Relaxed crystal structures

Hf2BTe (P63/mmc), relaxed in r2SCAN+rVV10:
{"group": "P6_3/mmc", "cell": {"a": 3.606, "c": 13.15}, "sites": [["Hf", "4f", "1/3", "2/3", 0.092], ["B", "2a", 0, 0, 0], ["Te", "2d", "1/3", "2/3", 0.75]]}

Na2CaTe (I4/mmm), relaxed in r2SCAN+rVV10:
{"group": "I4/mmm", "cell": {"a": 4.439, "c": 44.21}, "sites": [["Ca", "2a", 0, 0, 0], ["Te", "2b", 0, 0, 0.5], ["Te", "4e", 0, 0, 0.0723], ["Ca", "4e", 0, 0, 0.4287], ["Na", "4e", 0, 0, 0.1424], ["Na", "4e", 0, 0, 0.3155], ["Na", "4e", 0, 0, 0.228]]}

K2BaTe (I4/mmm), relaxed in r2SCAN+rVV10:
{"group": "I4/mmm", "cell": {"a": 4.933, "c": 58.442}, "sites": [["Ba", "2a", 0, 0, 0], ["Te", "2b", 0, 0, 0.5], ["Te", "4e", 0, 0, 0.0603], ["Ba", "4e", 0, 0, 0.4411], ["K", "4e", 0, 0, 0.12], ["K", "4e", 0, 0, 0.3277], ["K", "4e", 0, 0, 0.2244]]}

Na2BaTe (I4/mmm), relaxed in r2SCAN+rVV10:
{"group": "I4/mmm", "cell": {"a": 4.943, "c": 40.793}, "sites": [["Ba", "2a", 0, 0, 0], ["Te", "2b", 0, 0, 0.5], ["Te", "4e", 0, 0, 0.0858], ["Ba", "4e", 0, 0, 0.4149], ["Na", "4e", 0, 0, 0.1633], ["Na", "4e", 0, 0, 0.3124], ["Na", "4d", 0, 0.5, 0.25]]}

K2SrTe (I4/mmm), relaxed in r2SCAN+rVV10:
{"group": "I4/mmm", "cell": {"a": 4.686, "c": 61.556}, "sites": [["Sr", "2a", 0, 0, 0], ["Te", "2b", 0, 0, 0.5], ["Te", "4e", 0, 0, 0.0545], ["Sr", "4e", 0, 0, 0.4464], ["K", "4e", 0, 0, 0.1114], ["K", "4e", 0, 0, 0.3342], ["K", "4e", 0, 0, 0.2219]]}

K7Sr2Te3 (P-3m1), relaxed in r2SCAN+rVV10:
{"group": "P-3m1", "cell": {"a": 4.915, "c": 32.924}, "sites": [["Te", "1a", 0, 0, 0], ["Sr", "2d", "1/3", "2/3", 0.0563], ["Te", "2d", "1/3", "2/3", 0.888], ["K", "2c", 0, 0, 0.1611], ["K", "2d", "1/3", "2/3", 0.2743], ["K", "2d", "1/3", "2/3", 0.6142], ["K", "1b", 0, 0, 0.5]]}

K5Li2Sr2Te3 (P-3m1), relaxed in r2SCAN+rVV10:
{"group": "P-3m1", "cell": {"a": 4.679, "c": 30.48}, "sites": [["Te", "1a", 0, 0, 0], ["Sr", "2d", "1/3", "2/3", 0.063], ["Te", "2d", "1/3", "2/3", 0.8711], ["Li", "2c", 0, 0, 0.1512], ["K", "2d", "1/3", "2/3", 0.7512], ["K", "2d", "1/3", "2/3", 0.374], ["K", "1b", 0, 0, 0.5]]}

K5Li2Sr2Te3 (P-3m1), relaxed in PBEsol:
{"group": "P-3m1", "cell": {"a": 4.637, "c": 29.97}, "sites": [["Te", "1a", 0, 0, 0], ["Sr", "2d", "1/3", "2/3", 0.063], ["Te", "2d", "1/3", "2/3", 0.87], ["Li", "2c", 0, 0, 0.1501], ["K", "2d", "1/3", "2/3", 0.7489], ["K", "2d", "1/3", "2/3", 0.375], ["K", "1b", 0, 0, 0.5]]}

K5Na2Sr2Te3 (P-3m1), relaxed in r2SCAN+rVV10:
{"group": "P-3m1", "cell": {"a": 4.825, "c": 30.441}, "sites": [["Te", "1a", 0, 0, 0], ["Sr", "2d", "1/3", "2/3", 0.0618], ["Te", "2d", "1/3", "2/3", 0.8755], ["Na", "2c", 0, 0, 0.16], ["K", "2d", "1/3", "2/3", 0.2551], ["K", "2d", "1/3", "2/3", 0.6244], ["K", "1b", 0, 0, 0.5]]}

K5Na2Ca2Te3 (P-3m1), relaxed in r2SCAN+rVV10:
{"group": "P-3m1", "cell": {"a": 4.72, "c": 30.224}, "sites": [["Te", "1a", 0, 0, 0], ["Ca", "2d", "1/3", "2/3", 0.0581], ["Te", "2d", "1/3", "2/3", 0.8837], ["Na", "2c", 0, 0, 0.1543], ["K", "2d", "1/3", "2/3", 0.7508], ["K", "2d", "1/3", "2/3", 0.3733], ["K", "1b", 0, 0, 0.5]]}
